Relaxed surfaces of Pd6SnSb (P4/mmm)

Miller indices refer to the conventional cell with roughly a = 5.7 Å, c = 4.0 Å. A slab's termination, or an adsorbate's site, needn't be the most stable one. Unless it was free, the lattice is the bulk crystal's, which may come from another functional.

A (201) slab with OH added as an adsorbate (HOPd24Sb4Sn4), relaxed in r2SCAN with the first 16 atoms held:
34
Lattice="5.6772 0 0 0 9.8131 0 0 0 21.2376" pbc="T T F"
Sn 0 1.617 5.88
Pd 2.839 1.628 5.892
Pd 0 6.532 5.904
Pd 1.416 8.995 5.928
Pd 4.261 8.995 5.928
Pd 1.415 4.076 5.957
Pd 4.262 4.076 5.957
Sb 2.839 6.498 5.951
Sb 2.839 9.81 8.098
Pd 1.417 2.4 8.202
Pd 4.26 2.4 8.202
Sn 0 4.885 8.167
Pd 1.413 7.306 8.201
Pd 4.264 7.306 8.201
Pd 2.839 4.827 8.287
Pd 0 9.751 8.272
Pd 2.812 8.227 10.448
Pd 4.276 0.803 10.539
Pd 1.471 0.891 10.541
Pd 5.567 3.297 10.473
Pd 1.409 5.701 10.522
Sb 2.838 3.263 10.604
Pd 4.255 5.767 10.581
Sn 0.007 8.167 10.563
Sn 0.044 1.556 12.802
Pd 1.256 3.984 12.755
Pd 0.082 6.542 12.828
Sb 2.82 6.636 12.783
Pd 4.269 8.948 12.782
Pd 1.426 9.021 12.776
Pd 2.89 1.668 12.881
Pd 4.092 4.248 12.892
O 3.618 2.906 14.53
H 2.875 3.237 15.047

A (201) slab with OH added as an adsorbate (HOPd24Sb4Sn4), relaxed in r2SCAN with the first 16 atoms held:
34
Lattice="5.6772 0 0 0 9.8131 0 0 0 21.2376" pbc="T T F"
Sn 0 1.617 5.88
Pd 2.839 1.628 5.892
Pd 0 6.532 5.904
Pd 1.416 8.995 5.928
Pd 4.261 8.995 5.928
Pd 1.415 4.076 5.957
Pd 4.262 4.076 5.957
Sb 2.839 6.498 5.951
Sb 2.839 9.81 8.098
Pd 1.417 2.4 8.202
Pd 4.26 2.4 8.202
Sn 0 4.885 8.167
Pd 1.413 7.306 8.201
Pd 4.264 7.306 8.201
Pd 2.839 4.827 8.287
Pd 0 9.751 8.272
Pd 2.833 8.229 10.44
Pd 1.496 0.872 10.508
Pd 5.589 3.283 10.5
Pd 1.417 5.701 10.521
Pd 4.33 0.821 10.586
Sb 2.847 3.255 10.592
Pd 4.267 5.772 10.552
Sn 0.013 8.162 10.55
Pd 2.778 1.607 12.83
Pd 1.288 4.001 12.758
Pd 0.09 6.539 12.827
Sb 2.817 6.632 12.777
Pd 4.273 8.942 12.785
Pd 1.417 8.986 12.762
Sn 0.063 1.535 12.892
Pd 4.112 4.291 12.85
O 4.303 2.511 14.273
H 4.184 2.448 15.228

A (201) slab with OH added as an adsorbate (HOPd24Sb4Sn4), relaxed in r2SCAN with the first 16 atoms held:
34
Lattice="5.6772 0 0 0 9.8131 0 0 0 21.2376" pbc="T T F"
Sn 0 1.617 5.88
Pd 2.839 1.628 5.892
Pd 0 6.532 5.904
Pd 1.416 8.995 5.928
Pd 4.261 8.995 5.928
Pd 1.415 4.076 5.957
Pd 4.262 4.076 5.957
Sb 2.839 6.498 5.951
Sb 2.839 9.81 8.098
Pd 1.417 2.4 8.202
Pd 4.26 2.4 8.202
Sn 0 4.885 8.167
Pd 1.413 7.306 8.201
Pd 4.264 7.306 8.201
Pd 2.839 4.827 8.287
Pd 0 9.751 8.272
Pd 1.471 0.8 10.467
Pd 0.024 3.262 10.512
Pd 1.369 5.76 10.498
Pd 2.871 8.203 10.462
Pd 4.311 0.85 10.561
Sb 2.879 3.264 10.598
Pd 4.233 5.699 10.573
Sn 0.004 8.176 10.559
Pd 1.436 4.12 12.75
Pd 2.752 1.636 12.766
Pd 0.019 6.567 12.814
Sb 2.831 6.593 12.777
Pd 1.43 8.983 12.773
Pd 4.271 9.008 12.796
Pd 4.262 4.151 12.861
Sn 0.017 1.57 12.952
O 4.904 2.741 14.554
H 4.167 2.346 15.04
